Relaxed crystal structures

La16MnCu15Sb32 (I-42m), relaxed in r2SCAN+rVV10:
{"group": "I-42m", "cell": {"a": 12.305, "c": 21.023}, "sites": [["La", "8i", 0.1252, 0.1252, 0.3754], ["La", "8i", 0.1268, 0.1268, 0.8725], ["La", "16j", 0.1233, 0.3748, 0.6251], ["Mn", "2a", 0, 0, 0], ["Cu", "2b", 0, 0, 0.5], ["Cu", "4c", 0, 0.5, 0], ["Cu", "8f", 0.2461, 0, 0], ["Cu", "8g", 0.2501, 0, 0.5], ["Cu", "8i", 0.2498, 0.2498, 0.5001], ["Sb", "4d", 0, 0.5, 0.25], ["Sb", "4e", 0, 0, 0.2509], ["Sb", "8i", 0.125, 0.125, 0.5724], ["Sb", "8i", 0.1261, 0.1261, 0.0748], ["Sb", "8i", 0.2498, 0.2498, 0.2495], ["Sb", "16j", 0.0007, 0.2503, 0.2504], ["Sb", "16j", 0.1245, 0.3741, 0.9281]]}

La16CoCu15Sb32 (I-42m), relaxed in r2SCAN+rVV10:
{"group": "I-42m", "cell": {"a": 12.312, "c": 20.907}, "sites": [["La", "8i", 0.1253, 0.1253, 0.1246], ["La", "8i", 0.1252, 0.1252, 0.6251], ["La", "16j", 0.1245, 0.3749, 0.3754], ["Co", "2a", 0, 0, 0], ["Cu", "2b", 0, 0, 0.5], ["Cu", "4c", 0, 0.5, 0], ["Cu", "8f", 0.2479, 0, 0], ["Cu", "8g", 0.2491, 0, 0.5], ["Cu", "8i", 0.249, 0.249, 0.4997], ["Sb", "4d", 0, 0.5, 0.25], ["Sb", "4e", 0, 0, 0.2498], ["Sb", "8i", 0.1246, 0.1246, 0.4271], ["Sb", "8i", 0.1249, 0.1249, 0.9277], ["Sb", "8i", 0.2499, 0.2499, 0.2502], ["Sb", "16j", 0, 0.2501, 0.2499], ["Sb", "16j", 0.125, 0.3747, 0.0719]]}

La16TiCu15Sb32 (I-42m), relaxed in r2SCAN+rVV10:
{"group": "I-42m", "cell": {"a": 12.345, "c": 20.947}, "sites": [["La", "8i", 0.1251, 0.1251, 0.3736], ["La", "8i", 0.1294, 0.1294, 0.8717], ["La", "16j", 0.1216, 0.3742, 0.6256], ["Ti", "2a", 0, 0, 0], ["Cu", "2b", 0, 0, 0.5], ["Cu", "4c", 0, 0.5, 0], ["Cu", "8f", 0.248, 0, 0], ["Cu", "8g", 0.2473, 0, 0.5], ["Cu", "8i", 0.2442, 0.2442, 0.4993], ["Sb", "4d", 0, 0.5, 0.25], ["Sb", "4e", 0, 0, 0.2496], ["Sb", "8i", 0.1241, 0.1241, 0.5742], ["Sb", "8i", 0.1262, 0.1262, 0.0717], ["Sb", "8i", 0.2498, 0.2498, 0.249], ["Sb", "16j", 0.001, 0.2504, 0.2499], ["Sb", "16j", 0.1248, 0.3746, 0.9279]]}

NaLa16Cu15Sb32 (I-42m), relaxed in r2SCAN+rVV10:
{"group": "I-42m", "cell": {"a": 12.366, "c": 20.882}, "sites": [["Na", "2a", 0, 0, 0], ["La", "8i", 0.1253, 0.1253, 0.3754], ["La", "8i", 0.126, 0.126, 0.8733], ["La", "16j", 0.1228, 0.3739, 0.6254], ["Cu", "2b", 0, 0, 0.5], ["Cu", "4c", 0, 0.5, 0], ["Cu", "8f", 0.2473, 0, 0], ["Cu", "8g", 0.25, 0, 0.5], ["Cu", "8i", 0.2486, 0.2486, 0.4997], ["Sb", "4d", 0, 0.5, 0.25], ["Sb", "4e", 0, 0, 0.2507], ["Sb", "8i", 0.1242, 0.1242, 0.5722], ["Sb", "8i", 0.131, 0.131, 0.0769], ["Sb", "8i", 0.249, 0.249, 0.7502], ["Sb", "16j", 0.0014, 0.2501, 0.2501], ["Sb", "16j", 0.1246, 0.3744, 0.9283]]}

La16Cu15CdSb32 (I-42m), no spin, relaxed in r2SCAN+rVV10:
{"group": "I-42m", "cell": {"a": 12.332, "c": 20.98}, "sites": [["Cd", "2a", 0, 0, 0], ["La", "8i", 0.1252, 0.1252, 0.3762], ["La", "8i", 0.1264, 0.1264, 0.8707], ["La", "16j", 0.122, 0.3749, 0.6254], ["Cu", "2b", 0, 0, 0.5], ["Cu", "4c", 0, 0.5, 0], ["Cu", "8f", 0.2454, 0, 0], ["Cu", "8g", 0.2522, 0, 0.5], ["Cu", "8i", 0.2531, 0.2531, 0.5006], ["Sb", "4d", 0, 0.5, 0.25], ["Sb", "4e", 0, 0, 0.2521], ["Sb", "8i", 0.1256, 0.1256, 0.5712], ["Sb", "8i", 0.1286, 0.1286, 0.0797], ["Sb", "8i", 0.2506, 0.2506, 0.7493], ["Sb", "16j", 0.0016, 0.2502, 0.2509], ["Sb", "16j", 0.1241, 0.373, 0.9284]]}

La16MnCu15Sb32 (I-42m), relaxed in PBEsol:
{"group": "I-42m", "cell": {"a": 12.292, "c": 20.388}, "sites": [["La", "8i", 0.1252, 0.1252, 0.3765], ["La", "8i", 0.1266, 0.1266, 0.8749], ["La", "16j", 0.1238, 0.3748, 0.6234], ["Mn", "2a", 0, 0, 0], ["Cu", "2b", 0, 0, 0.5], ["Cu", "4c", 0, 0.5, 0], ["Cu", "8f", 0.2467, 0, 0], ["Cu", "8g", 0.2493, 0, 0.5], ["Cu", "8i", 0.2489, 0.2489, 0.5003], ["Sb", "4d", 0, 0.5, 0.25], ["Sb", "4e", 0, 0, 0.2504], ["Sb", "8i", 0.1252, 0.1252, 0.0747], ["Sb", "8i", 0.1247, 0.1247, 0.5743], ["Sb", "8i", 0.2499, 0.2499, 0.2496], ["Sb", "16j", 0.0004, 0.2503, 0.2502], ["Sb", "16j", 0.1247, 0.3743, 0.9268]]}

NaLa16Cu15Sb32 (I-42m), relaxed in r2SCAN:
{"group": "I-42m", "cell": {"a": 12.401, "c": 21.1}, "sites": [["Na", "2a", 0, 0, 0], ["La", "8i", 0.1253, 0.1253, 0.3751], ["La", "8i", 0.1261, 0.1261, 0.8729], ["La", "16j", 0.1229, 0.3739, 0.6258], ["Cu", "2b", 0, 0, 0.5], ["Cu", "4c", 0, 0.5, 0], ["Cu", "8f", 0.2474, 0, 0], ["Cu", "8g", 0.2502, 0, 0.5], ["Cu", "8i", 0.2487, 0.2487, 0.4996], ["Sb", "4d", 0, 0.5, 0.25], ["Sb", "4e", 0, 0, 0.2507], ["Sb", "8i", 0.1242, 0.1242, 0.5717], ["Sb", "8i", 0.1311, 0.1311, 0.0766], ["Sb", "8i", 0.2491, 0.2491, 0.7502], ["Sb", "16j", 0.0014, 0.2501, 0.2501], ["Sb", "16j", 0.1246, 0.3744, 0.9286]]}

La16Cu15ZnSb32 (I-42m), relaxed in r2SCAN:
{"group": "I-42m", "cell": {"a": 12.362, "c": 21.116}, "sites": [["La", "8i", 0.1249, 0.1249, 0.1246], ["La", "8i", 0.1262, 0.1262, 0.628], ["La", "16j", 0.1239, 0.3753, 0.8745], ["Cu", "2a", 0, 0, 0], ["Cu", "4c", 0, 0.5, 0], ["Cu", "8f", 0.2514, 0, 0], ["Cu", "8g", 0.2493, 0, 0.5], ["Cu", "8i", 0.248, 0.248, 0.5], ["Zn", "2b", 0, 0, 0.5], ["Sb", "4d", 0, 0.5, 0.25], ["Sb", "4e", 0, 0, 0.2489], ["Sb", "8i", 0.1254, 0.1254, 0.4253], ["Sb", "8i", 0.1258, 0.1258, 0.9288], ["Sb", "8i", 0.2494, 0.2494, 0.2505], ["Sb", "16j", 0.0006, 0.2502, 0.2493], ["Sb", "16j", 0.1246, 0.3743, 0.572]]}

LiLa16Cu15Sb32 (I-42m), relaxed in r2SCAN+rVV10:
{"group": "I-42m", "cell": {"a": 12.352, "c": 20.811}, "sites": [["Li", "2a", 0, 0, 0], ["La", "8i", 0.1252, 0.1252, 0.3753], ["La", "8i", 0.1255, 0.1255, 0.8744], ["La", "16j", 0.1245, 0.3745, 0.6249], ["Cu", "2b", 0, 0, 0.5], ["Cu", "4c", 0, 0.5, 0], ["Cu", "8f", 0.2469, 0, 0], ["Cu", "8g", 0.2498, 0, 0.5], ["Cu", "8i", 0.2491, 0.2491, 0.4999], ["Sb", "4d", 0, 0.5, 0.25], ["Sb", "4e", 0, 0, 0.2503], ["Sb", "8i", 0.1246, 0.1246, 0.5724], ["Sb", "8i", 0.1268, 0.1268, 0.0736], ["Sb", "8i", 0.2494, 0.2494, 0.7501], ["Sb", "16j", 0.0006, 0.2501, 0.2501], ["Sb", "16j", 0.1247, 0.3747, 0.9281]]}

La16VCu15Sb32 (I-42m), relaxed in r2SCAN+rVV10:
{"group": "I-42m", "cell": {"a": 12.319, "c": 20.976}, "sites": [["La", "8i", 0.1263, 0.1263, 0.1268], ["La", "8i", 0.1256, 0.1256, 0.6253], ["La", "16j", 0.1226, 0.3743, 0.3749], ["V", "2a", 0, 0, 0], ["Cu", "2b", 0, 0, 0.5], ["Cu", "4c", 0, 0.5, 0], ["Cu", "8f", 0.2441, 0, 0], ["Cu", "8g", 0.2491, 0, 0.5], ["Cu", "8i", 0.2472, 0.2472, 0.4996], ["Sb", "4d", 0, 0.5, 0.25], ["Sb", "4e", 0, 0, 0.2504], ["Sb", "8i", 0.1242, 0.1242, 0.4268], ["Sb", "8i", 0.1272, 0.1272, 0.9261], ["Sb", "8i", 0.2498, 0.2498, 0.2504], ["Sb", "16j", 0.0008, 0.2503, 0.7499], ["Sb", "16j", 0.1243, 0.3737, 0.0715]]}

La16FeCu15Sb32 (I-42m), relaxed in r2SCAN+rVV10:
{"group": "I-42m", "cell": {"a": 12.317, "c": 20.927}, "sites": [["La", "8i", 0.125, 0.125, 0.3745], ["La", "8i", 0.1269, 0.1269, 0.8743], ["La", "16j", 0.1238, 0.3748, 0.6249], ["Fe", "2a", 0, 0, 0], ["Cu", "2b", 0, 0, 0.5], ["Cu", "4c", 0, 0.5, 0], ["Cu", "8f", 0.2507, 0, 0], ["Cu", "8g", 0.2485, 0, 0.5], ["Cu", "8i", 0.2478, 0.2478, 0.5], ["Sb", "4d", 0, 0.5, 0.25], ["Sb", "4e", 0, 0, 0.2496], ["Sb", "8i", 0.1243, 0.1243, 0.0709], ["Sb", "8i", 0.1247, 0.1247, 0.5733], ["Sb", "8i", 0.2498, 0.2498, 0.2495], ["Sb", "16j", 0, 0.2502, 0.2499], ["Sb", "16j", 0.125, 0.3748, 0.4277]]}

La16MgCu15Sb32 (I-42m), relaxed in r2SCAN+rVV10:
{"group": "I-42m", "cell": {"a": 12.324, "c": 21.003}, "sites": [["La", "8i", 0.1252, 0.1252, 0.3761], ["La", "8i", 0.127, 0.127, 0.8705], ["La", "16j", 0.1228, 0.3748, 0.6255], ["Mg", "2a", 0, 0, 0], ["Cu", "2b", 0, 0, 0.5], ["Cu", "4c", 0, 0.5, 0], ["Cu", "8f", 0.2438, 0, 0], ["Cu", "8g", 0.252, 0, 0.5], ["Cu", "8i", 0.2477, 0.2477, 0.0001], ["Sb", "4d", 0, 0.5, 0.25], ["Sb", "4e", 0, 0, 0.2521], ["Sb", "8i", 0.1256, 0.1256, 0.5713], ["Sb", "8i", 0.1275, 0.1275, 0.0781], ["Sb", "8i", 0.2495, 0.2495, 0.2494], ["Sb", "16j", 0.0015, 0.2503, 0.251], ["Sb", "16j", 0.1239, 0.3734, 0.9283]]}
